Relaxed structures from a DFT study of CH3C(O)CHC(CH2)O adsorbed on Si-terminated MnP-type RhSi(011) (axes b < a < c)

They can include metastable forms and reference structures, such as a clean host or a free molecule. Learned potentials proposed many of the starting structures, and made any amorphous part.

A slab (C5H6O2Rh48Si48), relaxed in rev-vdW-DF2 with the first 48 atoms held:
109
Lattice="13.2151 0 0 -5.5688 11.9845 0 0 0 22.5" pbc="T T F"
Si 12.645 1.027 6
Si 5.431 1.414 6
Si 7.949 4.023 6
Si 0.735 4.41 6
Si 3.253 7.019 6
Si 9.255 7.406 6
Si -1.443 10.016 6
Si 4.559 10.403 6
Rh 10.353 0.718 6.726
Rh 1.421 2.201 6.726
Rh 5.657 3.714 6.726
Rh 9.94 5.197 6.726
Rh 0.961 6.71 6.726
Rh 5.244 8.194 6.726
Rh -3.735 9.707 6.726
Rh 0.548 11.19 6.726
Rh 3.475 0.243 6.992
Rh 7.711 1.756 6.992
Rh -1.221 3.239 6.992
Rh 3.015 4.752 6.992
Rh 7.298 6.235 6.992
Rh -1.681 7.748 6.992
Rh 2.602 9.231 6.992
Rh 6.838 10.744 6.992
Si 3.701 2.543 7.718
Si 9.702 2.93 7.718
Si -0.995 5.539 7.718
Si 5.006 5.926 7.718
Si 7.524 8.535 7.718
Si 0.31 8.922 7.718
Si 2.828 11.531 7.718
Si -4.386 11.918 7.718
Si 0.161 2.173 8.795
Si 6.162 2.559 8.795
Si 8.68 5.169 8.795
Si 1.466 5.556 8.795
Si 3.984 8.165 8.795
Si -3.23 8.552 8.795
Si -0.712 11.161 8.795
Si 5.289 11.548 8.795
Rh 6.848 0.35 9.521
Rh 11.084 1.863 9.521
Rh 2.152 3.346 9.521
Rh 6.388 4.859 9.521
Rh -2.544 6.343 9.521
Rh 1.692 7.856 9.521
Rh 5.975 9.339 9.521
Rh -3.004 10.852 9.521
Rh 4.218 1.391 9.736
Rh 8.441 2.925 9.732
Rh -0.472 4.384 9.73
Rh 3.751 5.92 9.738
Rh 8.066 7.392 9.742
Rh 3.358 10.381 9.729
Rh 7.568 11.923 9.698
Rh -0.956 8.91 9.76
Si 8.257 9.722 10.425
Si 9.126 0.707 10.475
Si 1.928 1.066 10.506
Si 4.428 3.701 10.484
Si 10.468 4.061 10.487
Si -0.286 6.695 10.467
Si 5.758 7.079 10.516
Si 1.07 10.074 10.454
Si 9.442 6.336 11.62
Si 5.587 0.461 11.67
Si 11.716 0.787 11.662
Si 0.903 3.426 11.679
Si 6.985 3.788 11.672
Si 2.324 6.768 11.664
Si 4.785 9.417 11.712
Si -2.465 9.796 11.67
Rh 6.859 10.546 12.135
Rh 7.704 1.563 12.249
Rh 3 4.56 12.249
Rh 2.445 9.147 12.236
Rh 3.294 0.137 12.283
Rh -1.395 3.157 12.286
Rh 7.096 6.131 12.263
Rh -1.781 7.578 12.332
Rh 8.774 8.484 12.381
Rh -0.181 10.132 12.437
Rh 0.711 1.123 12.523
Rh 5 2.632 12.504
Rh 9.222 4.127 12.463
Rh 0.28 5.625 12.452
Rh 4.535 7.166 12.52
Rh 4.147 11.611 12.483
Si 0.538 7.922 12.958
Si 1.827 11.312 13.005
Si 9.939 1.927 13.056
Si 2.699 2.308 13.057
Si 5.235 4.94 13.079
Si -4.215 10.861 13.246
Si -1.984 5.317 13.263
Si 6.528 8.385 13.298
C -2.401 7.425 14.473
C 9.36 7.729 14.51
H 8.769 6.815 14.621
O -2.247 6.016 14.782
C 8.609 8.889 14.774
O -4.088 10.167 14.832
C 7.141 8.719 15.106
H -1.583 9.325 15.146
H -0.508 7.908 15.406
C -1.551 8.259 15.41
H 6.717 9.645 15.512
H 6.965 7.883 15.797
H -1.94 8.14 16.438

A slab (C5H6O2Rh48Si48), relaxed in rev-vdW-DF2 with the first 48 atoms held:
109
Lattice="13.2151 0 0 -5.5688 11.9845 0 0 0 22.5" pbc="T T F"
Si 12.645 1.027 6
Si 5.431 1.414 6
Si 7.949 4.023 6
Si 0.735 4.41 6
Si 3.253 7.019 6
Si 9.255 7.406 6
Si -1.443 10.016 6
Si 4.559 10.403 6
Rh 10.353 0.718 6.726
Rh 1.421 2.201 6.726
Rh 5.657 3.714 6.726
Rh 9.94 5.197 6.726
Rh 0.961 6.71 6.726
Rh 5.244 8.194 6.726
Rh -3.735 9.707 6.726
Rh 0.548 11.19 6.726
Rh 3.475 0.243 6.992
Rh 7.711 1.756 6.992
Rh -1.221 3.239 6.992
Rh 3.015 4.752 6.992
Rh 7.298 6.235 6.992
Rh -1.681 7.748 6.992
Rh 2.602 9.231 6.992
Rh 6.838 10.744 6.992
Si 3.701 2.543 7.718
Si 9.702 2.93 7.718
Si -0.995 5.539 7.718
Si 5.006 5.926 7.718
Si 7.524 8.535 7.718
Si 0.31 8.922 7.718
Si 2.828 11.531 7.718
Si -4.386 11.918 7.718
Si 0.161 2.173 8.795
Si 6.162 2.559 8.795
Si 8.68 5.169 8.795
Si 1.466 5.556 8.795
Si 3.984 8.165 8.795
Si -3.23 8.552 8.795
Si -0.712 11.161 8.795
Si 5.289 11.548 8.795
Rh 6.848 0.35 9.521
Rh 11.084 1.863 9.521
Rh 2.152 3.346 9.521
Rh 6.388 4.859 9.521
Rh -2.544 6.343 9.521
Rh 1.692 7.856 9.521
Rh 5.975 9.339 9.521
Rh -3.004 10.852 9.521
Rh 4.237 1.401 9.708
Rh 8.436 2.921 9.732
Rh -0.463 4.393 9.701
Rh 3.744 5.911 9.739
Rh 8.051 7.391 9.737
Rh -0.953 8.913 9.735
Rh 3.354 10.383 9.728
Rh 7.56 11.909 9.725
Si 1.94 1.093 10.435
Si 9.099 0.723 10.476
Si 4.417 3.702 10.497
Si 10.438 4.091 10.465
Si -0.267 6.694 10.48
Si 5.758 7.068 10.482
Si 8.271 9.69 10.517
Si 1.055 10.07 10.475
Si 11.62 0.767 11.618
Si 5.621 0.463 11.664
Si 0.982 3.424 11.697
Si 7.019 3.768 11.688
Si 9.438 6.463 11.693
Si 2.328 6.757 11.677
Si 4.751 9.414 11.655
Si -2.417 9.797 11.714
Rh 3.282 0.167 12.148
Rh -1.366 3.171 12.146
Rh 2.437 9.14 12.248
Rh 6.843 10.536 12.234
Rh 7.744 1.564 12.302
Rh 3.02 4.547 12.295
Rh 7.147 6.149 12.261
Rh -1.679 7.567 12.259
Rh 0.622 1.123 12.364
Rh 4.132 11.579 12.423
Rh 5.013 2.613 12.486
Rh 9.253 4.125 12.504
Rh 0.327 5.619 12.497
Rh 4.553 7.146 12.505
Rh -0.163 10.154 12.488
Rh 8.865 8.669 12.571
Si -1.976 5.309 13.028
Si 0.546 7.93 13.029
Si 5.239 4.917 13.064
Si 6.552 8.33 13.061
Si 1.843 11.325 13.053
Si 10.014 1.92 13.229
Si 2.725 2.237 13.258
Si -4.157 11.024 13.278
H -0.255 2.594 14.735
O 10.652 1.538 14.826
C -0.202 1.509 14.866
C 1.116 0.974 15.006
H 5.503 10.88 14.951
O -4.207 11.637 14.964
C 11.783 0.882 15.093
C 2.255 1.892 15.158
H 3.127 1.411 15.618
H 1.996 2.835 15.656
C 6.009 11.525 15.696
H 6.942 11.049 16.012
H 5.315 11.629 16.545

A slab (C5H6O2Rh48Si48), relaxed in rev-vdW-DF2 with the first 48 atoms held:
109
Lattice="13.2151 0 0 -5.5688 11.9845 0 0 0 22.5" pbc="T T F"
Si 12.645 1.027 6
Si 5.431 1.414 6
Si 7.949 4.023 6
Si 0.735 4.41 6
Si 3.253 7.019 6
Si 9.255 7.406 6
Si -1.443 10.016 6
Si 4.559 10.403 6
Rh 10.353 0.718 6.726
Rh 1.421 2.201 6.726
Rh 5.657 3.714 6.726
Rh 9.94 5.197 6.726
Rh 0.961 6.71 6.726
Rh 5.244 8.194 6.726
Rh -3.735 9.707 6.726
Rh 0.548 11.19 6.726
Rh 3.475 0.243 6.992
Rh 7.711 1.756 6.992
Rh -1.221 3.239 6.992
Rh 3.015 4.752 6.992
Rh 7.298 6.235 6.992
Rh -1.681 7.748 6.992
Rh 2.602 9.231 6.992
Rh 6.838 10.744 6.992
Si 3.701 2.543 7.718
Si 9.702 2.93 7.718
Si -0.995 5.539 7.718
Si 5.006 5.926 7.718
Si 7.524 8.535 7.718
Si 0.31 8.922 7.718
Si 2.828 11.531 7.718
Si -4.386 11.918 7.718
Si 0.161 2.173 8.795
Si 6.162 2.559 8.795
Si 8.68 5.169 8.795
Si 1.466 5.556 8.795
Si 3.984 8.165 8.795
Si -3.23 8.552 8.795
Si -0.712 11.161 8.795
Si 5.289 11.548 8.795
Rh 6.848 0.35 9.521
Rh 11.084 1.863 9.521
Rh 2.152 3.346 9.521
Rh 6.388 4.859 9.521
Rh -2.544 6.343 9.521
Rh 1.692 7.856 9.521
Rh 5.975 9.339 9.521
Rh -3.004 10.852 9.521
Rh 4.224 1.4 9.736
Rh 8.435 2.924 9.73
Rh -0.469 4.392 9.73
Rh 3.74 5.933 9.739
Rh 8.061 7.394 9.703
Rh -0.956 8.912 9.727
Rh 7.566 11.903 9.733
Rh 3.352 10.377 9.766
Si 5.771 7.094 10.427
Si 9.123 0.718 10.457
Si 1.929 1.08 10.484
Si 4.434 3.702 10.524
Si 10.448 4.077 10.476
Si -0.291 6.711 10.475
Si 8.237 9.694 10.495
Si 1.061 10.052 10.474
Si 2.201 6.741 11.613
Si 5.599 0.483 11.672
Si 11.719 0.768 11.67
Si 0.928 3.428 11.668
Si 6.966 3.805 11.708
Si 9.421 6.447 11.659
Si 4.806 9.379 11.695
Si -2.397 9.761 11.672
Rh 7.098 6.159 12.134
Rh 7.707 1.577 12.243
Rh 3.316 0.155 12.253
Rh -1.392 3.147 12.252
Rh 3.002 4.527 12.254
Rh -1.686 7.553 12.268
Rh 6.833 10.542 12.276
Rh 0.288 5.6 12.444
Rh 4.428 7.063 12.379
Rh 2.482 9.06 12.356
Rh 4.138 11.592 12.444
Rh 0.721 1.147 12.505
Rh 9.219 4.154 12.485
Rh 8.818 8.603 12.489
Rh -0.149 10.118 12.458
Rh 5.033 2.67 12.564
Si 9.931 1.924 13.014
Si 1.829 11.315 12.962
Si 2.712 2.337 13.079
Si -2.003 5.331 13.053
Si -4.17 10.906 13.061
Si 0.506 7.921 13.25
Si 5.26 5 13.295
Si 6.536 8.237 13.267
H 2.853 6.226 14.533
C 3.44 7.149 14.508
C 2.564 8.352 14.499
C 4.799 6.936 14.811
O 1.216 7.904 14.783
O 5.204 5.613 14.922
C 5.867 7.946 15.072
H 3.826 10.024 15.133
C 2.918 9.488 15.439
H 5.496 8.875 15.518
H 2.086 10.206 15.473
H 6.658 7.514 15.698
H 3.059 9.086 16.459

A slab (C5H6O2Rh48Si48), relaxed in rev-vdW-DF2 with the first 48 atoms held:
109
Lattice="13.2151 0 0 -5.5688 11.9845 0 0 0 22.5" pbc="T T F"
Si 12.645 1.027 6
Si 5.431 1.414 6
Si 7.949 4.023 6
Si 0.735 4.41 6
Si 3.253 7.019 6
Si 9.255 7.406 6
Si -1.443 10.016 6
Si 4.559 10.403 6
Rh 10.353 0.718 6.726
Rh 1.421 2.201 6.726
Rh 5.657 3.714 6.726
Rh 9.94 5.197 6.726
Rh 0.961 6.71 6.726
Rh 5.244 8.194 6.726
Rh -3.735 9.707 6.726
Rh 0.548 11.19 6.726
Rh 3.475 0.243 6.992
Rh 7.711 1.756 6.992
Rh -1.221 3.239 6.992
Rh 3.015 4.752 6.992
Rh 7.298 6.235 6.992
Rh -1.681 7.748 6.992
Rh 2.602 9.231 6.992
Rh 6.838 10.744 6.992
Si 3.701 2.543 7.718
Si 9.702 2.93 7.718
Si -0.995 5.539 7.718
Si 5.006 5.926 7.718
Si 7.524 8.535 7.718
Si 0.31 8.922 7.718
Si 2.828 11.531 7.718
Si -4.386 11.918 7.718
Si 0.161 2.173 8.795
Si 6.162 2.559 8.795
Si 8.68 5.169 8.795
Si 1.466 5.556 8.795
Si 3.984 8.165 8.795
Si -3.23 8.552 8.795
Si -0.712 11.161 8.795
Si 5.289 11.548 8.795
Rh 6.848 0.35 9.521
Rh 11.084 1.863 9.521
Rh 2.152 3.346 9.521
Rh 6.388 4.859 9.521
Rh -2.544 6.343 9.521
Rh 1.692 7.856 9.521
Rh 5.975 9.339 9.521
Rh -3.004 10.852 9.521
Rh 4.226 1.394 9.734
Rh 8.44 2.935 9.703
Rh -0.478 4.387 9.741
Rh 3.745 5.922 9.73
Rh 8.049 7.381 9.735
Rh -0.948 8.919 9.738
Rh 3.353 10.373 9.722
Rh 7.567 11.918 9.697
Si 9.128 0.722 10.427
Si 1.925 1.081 10.48
Si 4.431 3.704 10.474
Si 10.447 4.064 10.511
Si -0.274 6.702 10.482
Si 5.775 7.056 10.489
Si 8.268 9.691 10.457
Si 1.05 10.085 10.51
Si 4.751 9.369 11.621
Si 5.65 0.44 11.716
Si 11.655 0.829 11.682
Si 0.886 3.46 11.678
Si 7.017 3.808 11.665
Si 9.415 6.445 11.694
Si 2.286 6.786 11.663
Si -2.385 9.779 11.687
Rh 7.727 1.564 12.139
Rh 6.841 10.587 12.132
Rh 3.007 4.568 12.246
Rh 2.411 9.154 12.248
Rh 3.313 0.166 12.255
Rh -1.408 3.148 12.307
Rh 7.114 6.186 12.316
Rh -1.696 7.568 12.258
Rh 4.51 7.143 12.449
Rh 4.132 11.527 12.353
Rh 0.703 1.164 12.497
Rh 5.022 2.637 12.488
Rh 9.222 4.136 12.52
Rh 0.308 5.643 12.504
Rh 8.799 8.63 12.496
Rh -0.152 10.181 12.535
Si 2.708 2.338 13.021
Si -4.18 10.93 13.027
Si 5.236 4.947 13.056
Si -2.001 5.322 13.065
Si 0.535 7.956 13.063
Si 6.485 8.413 13.227
Si 9.844 1.882 13.254
Si 1.89 11.387 13.268
H 5.865 11.445 14.627
O 5.93 8.905 14.832
O 9.759 1.304 14.919
C 4.888 11.027 14.889
C 9.41 0.001 15.036
H 3.075 8.551 15.138
C 4.889 9.652 15.179
C 2.412 11.704 15.197
H 7.427 0.591 15.563
H 2.165 10.795 15.749
C 3.822 8.887 15.885
H 4.267 7.99 16.332
H 3.31 9.473 16.658

A slab (C5H6O2Rh48Si48), relaxed in rev-vdW-DF2 with the first 48 atoms held:
109
Lattice="13.2151 0 0 -5.5688 11.9845 0 0 0 22.5" pbc="T T F"
Si 12.645 1.027 6
Si 5.431 1.414 6
Si 7.949 4.023 6
Si 0.735 4.41 6
Si 3.253 7.019 6
Si 9.255 7.406 6
Si -1.443 10.016 6
Si 4.559 10.403 6
Rh 10.353 0.718 6.726
Rh 1.421 2.201 6.726
Rh 5.657 3.714 6.726
Rh 9.94 5.197 6.726
Rh 0.961 6.71 6.726
Rh 5.244 8.194 6.726
Rh -3.735 9.707 6.726
Rh 0.548 11.19 6.726
Rh 3.475 0.243 6.992
Rh 7.711 1.756 6.992
Rh -1.221 3.239 6.992
Rh 3.015 4.752 6.992
Rh 7.298 6.235 6.992
Rh -1.681 7.748 6.992
Rh 2.602 9.231 6.992
Rh 6.838 10.744 6.992
Si 3.701 2.543 7.718
Si 9.702 2.93 7.718
Si -0.995 5.539 7.718
Si 5.006 5.926 7.718
Si 7.524 8.535 7.718
Si 0.31 8.922 7.718
Si 2.828 11.531 7.718
Si -4.386 11.918 7.718
Si 0.161 2.173 8.795
Si 6.162 2.559 8.795
Si 8.68 5.169 8.795
Si 1.466 5.556 8.795
Si 3.984 8.165 8.795
Si -3.23 8.552 8.795
Si -0.712 11.161 8.795
Si 5.289 11.548 8.795
Rh 6.848 0.35 9.521
Rh 11.084 1.863 9.521
Rh 2.152 3.346 9.521
Rh 6.388 4.859 9.521
Rh -2.544 6.343 9.521
Rh 1.692 7.856 9.521
Rh 5.975 9.339 9.521
Rh -3.004 10.852 9.521
Rh 4.229 1.394 9.729
Rh 8.439 2.93 9.72
Rh -0.471 4.391 9.73
Rh 3.752 5.921 9.743
Rh 8.044 7.379 9.722
Rh -0.952 8.913 9.73
Rh 7.561 11.909 9.748
Rh 3.375 10.41 9.772
Si 9.117 0.746 10.454
Si 1.961 1.067 10.465
Si 4.434 3.702 10.49
Si 10.45 4.071 10.497
Si -0.273 6.698 10.479
Si 5.771 7.054 10.504
Si 8.249 9.71 10.457
Si 1.054 10.07 10.471
Si 11.663 0.841 11.612
Si 4.777 9.35 11.65
Si 5.608 0.454 11.665
Si 0.925 3.453 11.675
Si 7.015 3.769 11.677
Si 9.425 6.395 11.67
Si 2.318 6.758 11.676
Si -2.427 9.783 11.698
Rh 7.741 1.536 12.228
Rh -1.709 7.553 12.239
Rh 2.432 9.119 12.23
Rh 3.317 0.145 12.253
Rh -1.373 3.152 12.252
Rh 3.021 4.557 12.277
Rh 7.128 6.134 12.287
Rh 6.812 10.62 12.291
Rh 0.713 1.133 12.42
Rh 8.799 8.58 12.371
Rh 5.02 2.621 12.501
Rh 9.238 4.106 12.517
Rh 0.306 5.625 12.495
Rh 4.552 7.143 12.512
Rh -0.169 10.137 12.486
Rh 4.164 11.501 12.457
Si 2.702 2.298 13.046
Si 0.53 7.926 13.024
Si 1.834 11.31 13.006
Si 5.252 4.919 13.074
Si -1.993 5.306 13.065
Si 9.922 1.907 13.237
Si -4.117 10.87 13.238
Si 6.564 8.318 13.251
C 6.269 11.462 14.425
H 12.449 0.386 14.498
C 4.832 11.805 14.509
C 7.013 10.294 14.704
O 10.267 1.222 14.756
O 6.474 9.037 14.836
C -4.74 10.487 15.038
H 4.011 9.925 15.236
H -4.3 9.559 15.422
C 4.004 10.994 15.484
H 2.968 11.361 15.507
H -4.584 11.305 15.757
H 4.432 11.125 16.495
